Relaxed surfaces of SHf6O11 (P21/c)

Miller indices refer to the conventional cell with roughly a = 31.7 Å, b = 5.2 Å, c = 5.2 Å, beta = 97.6°. A slab's termination, or an adsorbate's site, needn't be the most stable one. Unless it was free, the lattice is the bulk crystal's, which may come from another functional.

A (100) slab (24 Hf, 44 O and 4 S atoms), relaxed in r2SCAN:
72
Lattice="5.1718 0 0 0 5.2422 0 0 0 45.0095" pbc="T T F"
S 2.362 1.567 7.38
S 0.224 4.188 7.38
Hf 0.158 1.235 8.65
Hf 2.428 3.856 8.65
O 4.004 2.526 9.672
O 3.754 5.147 9.672
O 1.218 0.153 10.031
O 1.368 2.774 10.031
Hf 2.788 1.347 10.98
Hf 4.97 3.968 10.98
O 4.297 0.453 12.043
O 3.461 3.075 12.043
O 1.705 1.334 12.717
O 0.881 3.955 12.717
Hf 0.206 0.44 13.776
Hf 2.379 3.061 13.776
O 3.914 1.718 14.655
O 3.843 4.339 14.655
O 1.252 1.84 15.17
O 1.334 4.461 15.17
Hf 2.797 0.502 16.048
Hf 4.96 3.123 16.048
O 3.416 2.269 17.078
O 4.341 4.89 17.078
O 1.755 0.455 17.812
O 0.831 3.076 17.812
Hf 2.374 2.222 18.842
Hf 0.212 4.843 18.842
O 3.92 0.886 19.713
O 3.838 3.507 19.713
O 1.252 1.004 20.238
O 1.334 3.625 20.238
Hf 4.96 2.289 21.108
Hf 2.798 4.91 21.108
O 3.415 1.436 22.137
O 4.343 4.058 22.137
O 0.829 2.241 22.873
O 1.757 4.863 22.873
Hf 2.374 1.389 23.901
Hf 0.212 4.01 23.901
O 3.92 0.053 24.772
O 3.837 2.674 24.772
O 1.252 0.171 25.297
O 1.334 2.792 25.297
Hf 4.96 1.456 26.168
Hf 2.798 4.077 26.168
O 3.417 0.602 27.198
O 4.341 3.223 27.198
O 0.83 1.409 27.932
O 1.755 4.03 27.932
Hf 2.374 0.555 28.962
Hf 0.211 3.176 28.962
O 3.838 1.838 29.84
O 3.92 4.459 29.84
O 1.329 1.96 30.355
O 1.257 4.581 30.355
Hf 4.965 0.617 31.233
Hf 2.792 3.238 31.233
O 4.291 2.344 32.293
O 3.467 4.965 32.293
O 0.875 0.603 32.966
O 1.711 3.224 32.966
Hf 0.202 2.331 34.029
Hf 2.384 4.952 34.029
O 3.954 0.904 34.978
O 3.804 3.525 34.978
O 1.418 1.152 35.337
O 1.168 3.773 35.337
Hf 2.744 2.443 36.359
Hf 5.014 5.064 36.359
S 4.948 2.111 37.629
S 2.809 4.732 37.629

A (21-1) slab (72 Hf, 132 O and 12 S atoms), relaxed in r2SCAN with the first 84 atoms held:
216
Lattice="7.3639 0 0 -2.8798 31.9157 0 0 0 27.3891" pbc="T T F"
O 3.564 29.09 11.469
Hf -0.086 12.474 11.585
O 5.242 13.359 11.626
O 1.643 13.89 11.634
Hf -2.095 27.821 11.646
Hf 3.299 12.516 11.883
Hf 4.917 19.91 11.86
Hf 2.947 4.605 12.097
O -0.791 18.536 12.109
O 2.974 19.067 12.117
Hf 0.938 19.952 12.158
O 4.652 3.336 12.274
Hf 6.388 4.639 12.338
O 4.151 21.756 12.314
O 0.987 3.607 12.415
O 2.224 16.664 12.427
O 1.114 26.168 12.404
O -0.754 21.04 12.513
S 6.527 1.168 12.629
O 2.192 6.431 12.572
O -0.781 10.833 12.597
S 2.755 1.181 12.718
O 4.667 5.754 12.68
Hf 2.458 22.845 12.671
O 0.422 23.739 12.711
O 4.195 24.257 12.715
Hf 0.501 7.54 12.878
O 5.839 8.431 12.9
O 2.234 8.951 12.917
Hf -1.517 22.886 12.966
Hf -0.03 30.415 13.013
Hf 5.511 14.98 13.141
Hf 3.569 30.427 13.097
Hf 3.904 7.579 13.159
O 1.677 29.081 13.205
O -1.827 29.33 13.185
O -0.198 13.606 13.39
O 3.568 14.136 13.398
Hf 1.531 15.022 13.44
O 4.799 27.013 13.504
O 4.745 16.827 13.592
O 2.82 11.733 13.708
O 1.764 21.204 13.682
O -0.161 16.109 13.797
O -0.216 5.923 13.885
Hf 3.053 17.914 13.949
O 1.016 18.8 13.991
O 4.781 19.33 13.999
O 6.411 3.606 14.204
O 2.906 3.855 14.184
Hf -0.927 17.956 14.249
Hf 0.68 25.357 14.23
Hf 1.015 2.51 14.292
Hf 4.613 2.521 14.376
Hf 6.101 10.05 14.423
O 2.35 23.986 14.472
O -1.255 24.505 14.49
Hf 4.082 25.397 14.511
O 0.389 8.679 14.675
O 4.161 9.197 14.679
Hf 2.125 10.092 14.718
O -0.084 27.182 14.709
S 1.828 31.756 14.671
O 5.365 22.103 14.792
O 2.392 26.506 14.818
S -1.943 31.768 14.76
O 5.337 11.896 14.877
O 3.469 6.768 14.985
O 2.36 16.273 14.962
O 3.596 29.329 14.974
O 0.432 11.18 15.075
Hf -1.805 28.297 15.051
O -0.068 29.6 15.115
Hf 3.646 12.984 15.231
O 1.61 13.87 15.272
O 5.374 14.4 15.281
Hf 1.636 28.331 15.292
Hf -0.333 13.026 15.529
Hf 1.285 20.42 15.506
Hf 6.679 5.116 15.743
O 2.941 19.047 15.755
O -0.658 19.577 15.764
Hf 4.669 20.462 15.804
O 1.02 3.846 15.92
O 5.315 21.241 7.515
O 3.443 5.881 7.733
O 2.86 18.339 8.424
O -0.758 18.728 8.371
Hf 1.161 19.503 8.468
Hf 4.622 19.673 8.491
O 0.824 5.506 8.597
O 2.85 20.826 8.555
O 0.437 21.35 8.631
O 0.976 3.041 8.732
Hf 2.673 4.344 8.737
O 4.608 3.324 8.784
Hf 6.549 4.073 8.758
O 5.805 16.044 8.752
S 2.81 0.606 9.01
S 6.426 0.742 9.022
Hf -1.358 22.412 8.964
O 4.072 23.498 9.048
O 5.791 5.89 9.136
O 0.405 23.749 9.072
Hf 4.045 7.076 9.19
O 2.132 8.196 9.238
O 5.833 8.385 9.248
O -2.014 29.359 9.181
Hf 2.065 22.532 9.348
O 1.779 29.281 9.361
Hf 0.108 7.154 9.545
O 3.412 13.302 9.642
Hf -0.158 30.102 9.675
Hf 3.581 30.237 9.703
O -0.118 13.779 9.76
Hf 1.777 14.507 9.75
Hf 5.217 14.504 9.824
O 1.072 16.431 9.761
O 1.042 26.528 9.865
Hf -0.8 17.317 10.038
O 5.314 20.828 10.035
O -0.908 11.271 10.137
O 3.475 15.711 10.14
O 3.193 5.576 10.261
O 4.67 18.389 10.295
O 1.049 18.921 10.337
Hf 2.752 17.515 10.522
Hf 0.978 1.965 10.624
Hf 4.582 1.979 10.57
O 2.741 3.144 10.552
O 6.548 3.381 10.591
Hf 4.282 24.785 10.672
Hf 0.342 24.948 10.8
Hf 2.337 9.469 10.869
O -1.424 23.492 10.863
O 2.349 24.025 10.894
O 3.601 26.709 10.858
Hf 5.788 9.679 10.967
O -1.401 26.035 10.968
O 3.973 8.179 11.072
O 0.404 8.692 11.086
O 1.693 21.592 11.097
O 1.641 11.409 11.171
Hf 1.779 27.721 11.211
S -1.896 31.324 11.25
O -0.148 6.23 11.317
O 4.009 10.703 11.269
O -1.415 15.791 11.299
O -0.188 28.766 11.291
S 1.716 31.326 11.297
S 2.868 1.611 16.093
S 6.479 1.613 16.14
O 4.772 4.17 16.098
O -1.365 17.146 16.09
O 0.575 22.234 16.12
O 4.732 26.706 16.072
Hf 2.805 5.215 16.178
O 2.943 21.528 16.219
O 2.89 11.344 16.292
O 4.18 24.244 16.303
O 0.611 24.758 16.317
O 5.984 6.901 16.421
Hf -1.205 23.257 16.423
O 0.982 6.228 16.531
O 2.235 8.911 16.495
O 6.008 9.444 16.527
Hf 2.247 23.467 16.52
Hf 4.242 7.988 16.59
Hf 0.302 8.152 16.717
O -1.965 29.555 16.798
O 1.843 29.792 16.837
Hf 0.002 30.957 16.819
Hf 3.605 30.971 16.765
Hf 1.832 15.422 16.867
O 3.535 14.016 17.052
O -0.086 14.547 17.094
O 1.391 27.361 17.129
O 1.108 17.226 17.249
O -1.872 21.666 17.253
O -0.73 12.108 17.355
Hf 5.383 15.619 17.351
O 3.542 6.408 17.524
O 3.511 16.505 17.628
Hf -0.633 18.433 17.565
Hf 2.806 18.429 17.639
O 4.701 19.157 17.629
Hf 1.003 2.7 17.686
Hf 4.742 2.835 17.714
O 1.172 19.634 17.747
Hf 4.476 25.782 17.845
O 2.805 3.655 18.029
Hf 2.519 10.405 18.041
O -1.25 24.551 18.141
O 6.597 3.578 18.208
O 2.451 24.74 18.151
Hf 0.539 25.86 18.2
O 4.178 9.188 18.318
O 0.512 9.439 18.341
O -1.208 27.046 18.253
S 1.037 0.279 18.367
S 4.654 0.415 18.379
Hf 5.942 10.525 18.425
O -1.221 16.892 18.637
Hf -1.965 28.863 18.631
O -0.024 29.613 18.605
Hf 1.911 28.592 18.652
O 3.607 29.895 18.657
O 4.147 11.586 18.759
O 1.734 12.11 18.834
O 3.76 27.43 18.792
Hf -0.038 13.263 18.898
Hf 3.423 13.433 18.921
O 5.341 14.208 19.018
O 1.724 14.598 18.965
O 1.141 27.056 19.656
O -0.731 11.696 19.874

A (31-1) slab (72 Hf, 132 O and 12 S atoms), relaxed in r2SCAN with the first 105 atoms held:
216
Lattice="7.3639 0 0 0.8519 32.6304 0 0 0 28.18" pbc="T T F"
O 2.951 11.965 11.805
Hf 4.412 26.58 11.805
Hf 1.879 16.146 11.882
Hf 6.679 5.72 12.004
O 1.113 18.032 12.124
Hf 7.814 26.651 12.08
O 3.648 28.447 12.077
O 7.328 30.61 12.101
Hf 2.756 5.781 12.24
O 7.299 15.337 12.232
Hf 5.263 16.221 12.174
O 1.149 20.565 12.249
O 6.081 25.244 12.199
O 2.476 25.763 12.158
O 3.663 30.896 12.211
O 1.02 4.478 12.321
O 5.923 7.587 12.272
O 5.966 10.13 12.333
O 3.534 14.809 12.283
O 4.748 20.037 12.3
O 6.124 27.787 12.26
Hf 1.927 29.593 12.292
O 4.719 4.764 12.431
O 2.207 9.611 12.374
O 3.571 17.342 12.408
Hf 6.785 19.153 12.357
O 1.035 6.927 12.455
Hf 4.233 8.723 12.452
Hf 5.368 29.654 12.528
Hf 0.271 8.794 12.727
Hf 2.805 19.228 12.65
O 1.732 23.409 12.727
O 6.552 12.983 12.808
S 2.894 2.364 12.916
S 6.487 2.386 13.004
O 6.092 17.634 13.548
O 1.214 28.096 13.466
O 3.516 7.229 13.634
Hf 5.016 21.817 13.624
Hf 7.434 32.385 13.597
Hf 2.469 11.391 13.707
Hf 3.668 32.406 13.679
Hf 1.037 21.892 13.916
O 4.251 23.702 13.869
O 1.777 31.081 13.936
O 5.636 31.326 13.888
Hf 5.857 11.465 13.995
O 1.705 13.276 13.951
O 6.673 20.48 14.025
O 3.074 21.007 13.975
O 7.886 25.717 14.042
O 4.294 26.232 13.988
O 4.121 10.056 14.11
O 0.529 10.571 14.056
O 5.341 15.281 14.124
O 1.742 15.809 14.073
O 6.71 23.013 14.147
Hf 2.558 24.824 14.103
O 2.779 4.963 14.21
O 6.638 5.207 14.162
O 4.164 12.586 14.229
Hf 7.378 14.397 14.182
Hf 4.747 3.883 14.419
Hf 5.946 24.898 14.391
Hf 0.981 3.904 14.501
Hf 3.399 14.472 14.474
O 4.899 29.059 14.464
O 7.201 8.192 14.632
O 2.323 18.654 14.551
S 1.076 1.272 15.094
S 4.669 1.295 15.182
O 1.863 23.306 15.29
O 6.683 12.879 15.371
Hf 5.61 17.061 15.448
Hf 0.78 27.495 15.371
Hf 3.047 6.635 15.57
Hf 4.182 27.565 15.646
O 7.38 29.362 15.644
Hf 1.63 17.136 15.741
O 4.844 18.947 15.69
O 6.208 26.677 15.724
O 3.696 31.525 15.667
Hf 6.488 6.695 15.806
O 2.291 8.501 15.838
O 7.266 15.724 15.849
O 3.667 16.251 15.798
O 4.881 21.479 15.815
O 2.449 26.159 15.765
O 2.491 28.702 15.827
O 7.395 31.81 15.777
O 4.752 5.393 15.888
O 5.939 10.526 15.94
O 2.333 11.044 15.9
Hf 3.152 20.067 15.924
O 1.116 20.952 15.866
Hf 5.659 30.508 15.858
O 1.087 5.678 15.997
O 4.767 7.841 16.021
Hf 0.601 9.638 16.019
O 7.302 18.256 15.974
Hf 1.736 30.569 16.094
Hf 6.536 20.142 16.216
Hf 4.003 9.708 16.293
O 5.464 24.324 16.293
O 2.92 13.897 16.374
O 7.174 6.508 7.528
O 4.567 6.229 8.443
Hf 2.925 4.829 8.745
Hf 6.405 5.094 8.696
O 2.205 9.179 8.744
O 4.711 3.792 8.828
Hf 0.415 7.859 8.837
O 5.865 8.957 8.773
O 0.981 4.083 8.858
O 2.167 6.681 8.899
Hf 3.846 7.982 9.184
O 5.382 22.565 9.204
O 2.844 12.168 9.255
S 6.536 1.403 9.4
S 2.801 1.54 9.373
O 5.461 30.841 9.994
O 1.9 30.922 10.009
O 6.942 6.483 10.077
O 0.608 22.867 10.136
Hf 6.073 10.428 10.24
Hf 2.141 10.649 10.287
O 5.375 12.334 10.279
Hf 1.298 20.988 10.31
Hf 7.343 31.682 10.324
Hf 3.69 31.843 10.316
O 0.387 11.742 10.38
O 2.949 19.794 10.365
O 6.753 20.263 10.383
Hf 4.76 21.081 10.367
O 4.212 25.076 10.387
O 7.889 25.286 10.446
O 4.126 9.677 10.537
O 1.653 14.599 10.495
O 5.36 14.786 10.538
O 3.005 22.283 10.489
Hf 6.139 23.908 10.461
O 6.472 4.101 10.631
O 2.918 4.338 10.642
O 0.37 9.187 10.583
Hf 3.598 13.432 10.574
Hf 0.952 2.946 10.767
Hf 4.713 2.929 10.831
Hf 2.19 24.111 10.849
Hf 6.986 13.624 10.919
O 3.581 7.246 11.043
O 1.142 28.233 11.038
O 5.944 17.74 11.122
S 4.717 0.462 11.745
O 5.527 22.457 11.736
S 0.977 0.469 11.793
S 6.587 3.193 16.305
S 2.847 3.2 16.354
O 7.277 8.057 17.062
O 4.834 29.047 17.056
O 2.4 18.559 17.161
Hf 2.85 0.739 17.258
Hf 6.614 0.725 17.317
Hf 6.248 12.23 17.255
Hf 1.35 22.741 17.305
O 8.064 27.136 17.517
O 5.495 31.957 17.454
O 1.943 32.195 17.462
O 0.503 11.048 17.641
Hf 2.276 12.427 17.602
O 1.742 16.153 17.642
O 5.506 16.675 17.61
O 3.029 21.351 17.6
O 6.796 21.858 17.584
O 0.673 24.623 17.613
O 4.288 26.628 17.559
O 4.23 11.254 17.676
Hf 4.865 22.93 17.685
Hf 4.725 4.45 17.782
Hf 1.073 4.612 17.775
O 5.491 14.108 17.791
Hf 6.294 25.743 17.75
O 0.497 13.507 17.905
Hf 3.743 15.197 17.879
Hf 7.159 15.417 17.933
O 3.04 23.92 17.911
Hf 2.361 25.879 17.864
O 1.485 29.821 18.028
O 2.955 5.449 18.106
O 6.515 5.37 18.09
O 6.135 19.44 18.122
S 4.765 2.119 18.723
S 1.025 2.261 18.696
O 3.041 13.67 18.918
O 5.641 24.276 18.862
Hf 4.569 28.346 18.921
Hf 2.023 17.808 19
O 6.252 29.646 19.197
O 7.441 32.227 19.241
O 6.218 27.163 19.339
O 2.553 27.343 19.325
Hf 8.002 28.465 19.27
O 3.7 32.517 19.268
O 3.678 16.612 19.428
O 7.377 16.885 19.41
Hf 5.453 17.978 19.366
O 1.239 22.101 19.443
Hf 2.009 31.228 19.402
Hf 5.494 31.495 19.356
Hf 6.826 20.77 19.519
Hf 2.928 20.922 19.521
O 4.841 21.685 19.525
O 3.653 19.061 19.568
O 1.237 19.606 19.574
O 3.854 30.087 19.67
O 1.244 29.809 20.577
O 6.143 19.311 20.664

A (011) slab (72 Hf, 132 O and 12 S atoms), relaxed in r2SCAN with the first 72 atoms held:
216
Lattice="7.3639 0 0 -2.9794 31.744 0 0 0 25.1895" pbc="T T F"
O 1.068 25.838 11.166
O 1.633 20.763 11.292
O -2.054 27.92 11.35
O 2.224 15.672 11.406
O -1.382 22.669 11.413
O 1.805 28.166 11.387
O 2.82 10.578 11.52
O -0.791 17.567 11.526
O 2.377 23.171 11.549
Hf 4.312 24.06 11.492
Hf 3.602 29.261 11.47
O 3.469 5.453 11.623
O -0.198 12.475 11.641
Hf 4.917 18.962 11.6
Hf -0.163 29.254 11.554
S 2.894 0.203 11.709
Hf 5.511 13.869 11.714
O 2.974 18.081 11.657
S 6.487 0.195 11.799
O 0.389 7.385 11.759
Hf 6.101 8.777 11.829
O 3.568 12.989 11.771
Hf 0.351 24.033 11.775
O 1.02 2.395 11.861
O 4.161 7.888 11.882
Hf 0.938 18.934 11.9
Hf 6.679 3.671 11.98
Hf 1.531 13.841 12.015
O 4.719 2.626 12.061
Hf 2.125 8.749 12.126
Hf 2.756 3.648 12.223
O -1.34 25.042 12.328
O 3.549 25.725 12.378
O -0.754 19.911 12.495
O 4.151 20.654 12.466
O -0.161 14.818 12.612
O 4.745 15.563 12.578
O 0.432 9.726 12.724
O 5.337 10.469 12.695
O 1.035 4.655 12.812
O 5.923 5.338 12.862
Hf 1.827 26.732 12.966
Hf 2.458 21.631 13.064
O -0.135 27.754 13.129
Hf 3.053 16.539 13.175
Hf -2.095 26.71 13.209
Hf 3.646 11.447 13.29
O 0.422 22.493 13.307
O 3.564 27.986 13.329
Hf 4.233 6.347 13.415
O 1.016 17.391 13.419
Hf -1.517 21.604 13.36
O 4.195 22.996 13.43
S -1.904 30.186 13.391
O 1.61 12.299 13.533
Hf -0.927 16.511 13.476
O 4.781 17.905 13.549
S 1.689 30.177 13.481
Hf 4.747 1.127 13.635
O 2.207 7.21 13.641
Hf -0.333 11.419 13.59
O 1.114 24.927 13.567
Hf 0.981 1.119 13.72
Hf 0.271 6.321 13.697
O 5.374 12.813 13.663
O 1.764 19.802 13.67
O 2.779 2.214 13.802
O 6.638 2.461 13.84
O 5.966 7.711 13.777
O 2.36 14.709 13.784
O 2.951 9.617 13.898
O 3.516 4.542 14.024
O 4.714 26.179 7.435
O 1.617 29.259 7.363
O 5.211 21.02 7.58
O -1.964 28.968 7.645
O 5.805 15.918 7.695
O -0.966 10.808 7.81
O 2.811 18.122 7.798
O 2.245 23.22 7.757
O -1.358 23.635 7.817
O -0.285 5.664 7.917
O 3.408 13.01 7.911
S 6.557 0.471 8.044
O 3.98 7.896 8.027
O -0.745 18.527 7.952
Hf 0.553 24.353 8.035
S 2.762 0.597 8.091
O -0.153 13.419 8.06
Hf 4.014 24.483 8.137
Hf 3.438 29.742 8.119
O 4.684 2.779 8.24
O 0.436 8.311 8.174
Hf 1.166 19.267 8.194
Hf 4.595 19.303 8.249
Hf -0.138 29.867 8.166
Hf 1.76 14.154 8.3
Hf 2.343 9.051 8.417
Hf 5.189 14.202 8.362
O 2.241 25.6 8.419
O 0.999 3.069 8.513
Hf 5.777 9.09 8.48
Hf 2.95 3.814 8.586
Hf 6.407 3.98 8.637
O -0.172 26.128 8.635
O 0.458 21.114 8.674
O 1.053 15.995 8.788
O 2.863 20.355 8.821
O 1.643 10.893 8.908
O 3.453 15.243 8.933
O 4.042 10.136 9.047
Hf -1.985 27.145 9.014
O 4.615 5.05 9.053
O 2.214 5.66 9.124
Hf -1.385 21.942 9.17
Hf -0.78 16.838 9.289
Hf -0.192 11.733 9.398
O 3.415 28.087 9.394
Hf 0.415 6.614 9.514
O 4.066 22.887 9.625
Hf 1.498 27.021 9.612
O -0.134 28.335 9.587
O 4.643 17.73 9.736
Hf 2.145 22.007 9.658
Hf 2.727 16.887 9.785
O 0.456 23.421 9.757
Hf 0.951 1.418 9.926
Hf 4.691 1.384 9.949
Hf 3.322 11.788 9.894
O 5.236 12.628 9.852
O 1.041 18.288 9.885
O 4.623 25.38 9.866
S 1.726 30.534 9.949
Hf 3.915 6.657 9.971
O 5.827 7.525 9.956
O 1.636 13.191 10
O 5.34 20.162 9.983
S -2.011 30.516 10.009
O 2.225 8.058 10.104
O 5.941 15.054 10.096
O 6.44 2.509 10.168
O 2.942 2.796 10.244
O -0.835 9.954 10.211
O -0.337 4.913 10.373
O 4.921 25.467 14.816
O 1.641 27.585 14.946
O 5.418 20.427 14.978
O -1.856 27.871 15.021
O -1.358 15.327 15.093
O 2.359 22.322 15.085
O -0.756 10.218 15.207
O 2.947 17.19 15.19
O -1.243 22.855 15.234
Hf 0.668 23.723 15.219
Hf -0.108 28.997 15.241
S -0.122 31.59 15.241
S 3.615 31.609 15.181
O -0.039 5 15.324
O 3.542 12.092 15.304
O -0.652 17.753 15.338
Hf 1.262 18.592 15.296
Hf 3.632 28.963 15.263
O 4.128 6.96 15.432
Hf 1.857 13.493 15.405
Hf 2.438 8.374 15.532
O -0.059 12.651 15.453
O 4.718 2.045 15.603
Hf 3.086 3.36 15.578
O 0.517 7.493 15.564
Hf 4.169 23.767 15.675
O 1.168 2.294 15.796
Hf 4.776 18.647 15.792
Hf 5.363 13.543 15.9
Hf 5.968 8.439 16.019
O 0.542 20.244 16.143
O 2.37 24.72 16.066
O -0.031 25.331 16.137
Hf 6.569 3.236 16.176
O 1.13 15.137 16.256
O 2.941 19.487 16.282
O 1.721 10.026 16.368
O 3.531 14.386 16.401
O 4.125 9.267 16.515
O 4.756 4.253 16.555
Hf -1.823 26.401 16.553
Hf 1.634 26.566 16.604
Hf -1.193 21.29 16.71
O 3.584 27.311 16.676
O 2.343 4.781 16.77
Hf -0.606 16.178 16.828
Hf 2.241 21.329 16.773
Hf -0.011 11.078 16.941
Hf 2.824 16.226 16.889
O -0.101 27.601 16.95
Hf 4.722 0.514 17.023
Hf 3.417 11.114 16.996
O 4.147 22.069 17.016
Hf 1.145 0.638 17.071
Hf 0.57 5.897 17.053
O 4.737 16.962 17.129
S 1.821 29.784 17.099
S -1.973 29.909 17.146
Hf 4.031 6.027 17.154
O 5.329 11.853 17.238
O 0.604 22.484 17.163
O 1.176 17.37 17.279
O 4.869 24.717 17.273
O 5.941 6.746 17.373
O 2.339 7.161 17.432
O 1.772 12.258 17.392
O -1.814 19.572 17.379
O 6.548 1.412 17.545
O -1.221 14.462 17.495
O -0.627 9.361 17.609
O 2.967 1.122 17.826
O -0.131 4.201 17.755

A (41-1) slab (72 Hf, 132 O and 12 S atoms), relaxed in r2SCAN with the first 122 atoms held:
216
Lattice="7.3639 0 0 -2.7803 33.734 0 0 0 28.9835" pbc="T T F"
O 5.966 10.645 11.908
O 4.294 26.833 11.851
Hf 6.679 6.226 12.047
O 2.207 10.134 12.003
Hf 5.016 22.404 11.956
O 4.251 24.305 12.001
O 0.522 26.326 11.959
O 4.899 29.694 12.026
S 4.708 0.843 12.14
O 5.923 8.11 12.115
O -0.812 13.533 12.079
Hf 2.558 25.444 12.114
S 0.937 0.875 12.225
Hf 4.233 9.26 12.175
Hf 1.037 22.509 12.239
Hf 2.756 6.311 12.275
O -1.272 18.236 12.322
O -0.654 23.648 12.349
O 1.035 7.473 12.367
Hf 0.271 9.359 12.441
O 3.074 21.636 12.39
Hf -1.418 25.548 12.393
O 1.02 5.025 12.494
O -0.691 21.116 12.496
O 4.719 5.32 12.573
O 1.742 16.477 13.038
O 3.696 32.273 12.961
O 0.031 32.569 13.04
Hf 2.469 12.045 13.141
O 5.341 15.957 13.144
Hf 0.78 28.235 13.093
O 1.705 13.945 13.185
O 2.323 19.357 13.212
O 0.016 30.12 13.167
S 2.894 2.985 13.309
Hf 0.014 15.084 13.295
Hf -1.705 31.282 13.259
S 6.487 3.016 13.394
Hf 5.857 12.149 13.42
Hf 4.182 28.334 13.359
O 2.491 29.483 13.418
O 3.516 7.899 13.508
O 4.164 13.289 13.533
O 1.863 24.061 13.455
O -1.156 27.459 13.53
Hf 1.736 31.367 13.487
O 0.529 11.267 13.575
Hf 3.399 15.189 13.578
O 2.449 26.948 13.626
O 4.121 10.761 13.683
O 6.638 5.944 14.247
O 4.881 22.3 14.17
Hf 2.816 0.492 14.341
Hf 6.582 0.462 14.261
O 2.779 5.706 14.32
Hf 5.61 17.867 14.273
O 4.844 19.768 14.314
O 1.116 21.78 14.277
O -1.9 25.179 14.345
O -0.163 8.962 14.399
Hf 3.152 20.907 14.428
Hf 4.747 4.654 14.643
O -0.681 13.701 14.638
Hf 1.63 17.973 14.556
O -2.418 29.918 14.584
Hf 0.981 4.684 14.722
O 3.667 17.099 14.706
O -0.062 19.112 14.669
Hf -0.828 21.012 14.711
O -1.855 32.935 14.736
O 2.004 33.174 14.663
O -0.098 16.58 14.813
O 0.662 28.119 15.301
O 2.333 11.932 15.358
Hf 1.384 23.69 15.406
O 4.254 27.613 15.409
Hf 3.047 7.512 15.496
O 5.939 11.421 15.453
O 2.92 14.819 15.528
O 0.619 25.591 15.45
O 1.267 30.981 15.476
S 1.076 2.129 15.59
O 2.291 9.397 15.565
Hf 0.601 10.546 15.625
Hf -1.074 26.731 15.564
S 4.669 2.161 15.675
Hf 6.488 7.597 15.725
Hf 4.769 23.795 15.688
O 4.767 8.76 15.817
O 2.46 19.523 15.772
O -0.559 22.922 15.84
O 3.077 24.935 15.799
Hf 2.314 26.835 15.843
O 4.752 6.311 15.943
Hf 4.003 10.645 15.89
O 3.041 22.403 15.946
O 1.087 6.606 16.022
O 0.064 33.56 16.411
O 6.543 0.121 16.49
O 5.474 17.763 16.487
Hf 4.511 29.521 16.543
Hf 6.201 13.331 16.59
O 5.437 15.231 16.634
O 1.709 17.244 16.593
O 3.748 31.406 16.616
Hf 3.745 16.371 16.745
O -1.309 20.643 16.661
Hf 2.026 32.569 16.708
S 2.855 4.303 16.843
S 6.626 4.271 16.758
Hf 0.55 29.62 16.808
Hf 2.225 13.435 16.869
O -1.769 25.347 16.905
O -1.141 30.769 16.868
Hf -1.896 32.654 16.937
O -0.116 9.185 16.957
O 4.261 12.553 17.024
O 0.532 14.575 16.983
Hf -0.234 16.476 17.027
O 2.576 28.745 16.98
O 0.488 12.047 17.132
O -1.183 28.234 17.075
O -0.197 6.536 7.516
O 2.2 9.324 8.448
O 4.566 6.351 8.469
O 5.859 9.101 8.5
O 2.837 12.353 8.639
Hf 0.412 8.014 8.678
Hf 6.401 5.246 8.819
Hf 2.921 4.991 8.896
O 2.165 6.852 8.851
Hf 3.843 8.178 9.006
O 4.705 3.956 9.065
O 0.978 4.258 9.085
O 5.367 12.634 9.631
O 5.353 15.118 9.621
O 1.606 14.83 9.668
S 6.536 1.61 9.835
S 2.782 1.747 9.822
Hf 6.067 10.726 9.798
Hf 2.139 10.948 9.825
O 0.381 12.038 9.808
Hf 3.576 13.753 9.818
O -1.386 18.154 9.77
O -0.419 6.769 10.053
Hf -0.385 13.962 10.147
O 4.121 10.012 10.173
O 0.364 9.522 10.27
O 4.79 20.711 10.745
O 6.464 4.445 10.843
O 2.92 4.689 10.83
O 1.154 18.432 10.757
O 1.137 20.912 10.772
O -1.731 32.241 10.836
O 3.577 7.644 10.93
Hf 1.848 16.516 10.924
O 3.522 17.846 10.939
Hf -0.629 19.551 10.94
O 1.814 32.13 10.863
Hf 5.276 16.749 10.963
O 1.754 23.956 11.009
Hf 3.706 33.048 11.026
Hf 0.051 33.214 11.003
Hf 0.944 3.308 11.081
Hf 4.712 3.267 11.115
O 2.955 12.442 11.194
O -0.094 15.82 11.302
Hf 2.761 19.781 11.268
O 3.499 15.319 11.392
O 1.284 23.561 17.592
Hf 2.022 19.099 17.715
O 4.877 23.059 17.681
O 1.828 26.437 17.79
Hf 6.62 1.837 17.903
Hf 2.852 1.879 17.869
Hf 4.732 5.665 17.98
Hf 1.076 5.832 17.958
O 3.029 14.923 17.974
Hf 5.412 19.329 18.043
O 1.26 21.033 18.045
Hf -0.493 22.131 18.02
O 1.099 0.7 18.141
O 6.514 6.639 18.147
O 2.968 6.75 18.12
Hf 2.935 22.364 18.06
O 1.206 31.235 18.053
O 4.643 0.457 18.154
O 3.646 17.968 18.211
O -0.007 18.169 18.238
O 3.629 20.448 18.226
O 4.419 29.358 18.713
Hf 5.167 24.918 18.836
O 0.661 28.868 18.81
O -2.162 32.111 18.931
S 1.027 3.535 19.149
S 4.781 3.398 19.161
O -1.195 20.726 19.213
Hf 1.207 25.126 19.166
O 4.402 26.841 19.175
Hf 2.644 27.932 19.159
Hf -1.285 28.153 19.186
O 3.177 24.049 19.315
O -0.57 23.761 19.362
O -0.584 26.245 19.353
O 6.585 0.888 19.899
O 2.858 1.19 19.918
Hf 0.94 30.702 19.977
Hf 4.642 0.155 20.087
O 2.618 32.028 20.132
Hf -1.618 33.634 20.164
O 1.946 26.526 20.344
Hf 4.371 30.865 20.306
O 2.583 29.555 20.536
O -1.076 29.778 20.483
O 0.217 32.528 20.515
O -2.384 32.344 21.468
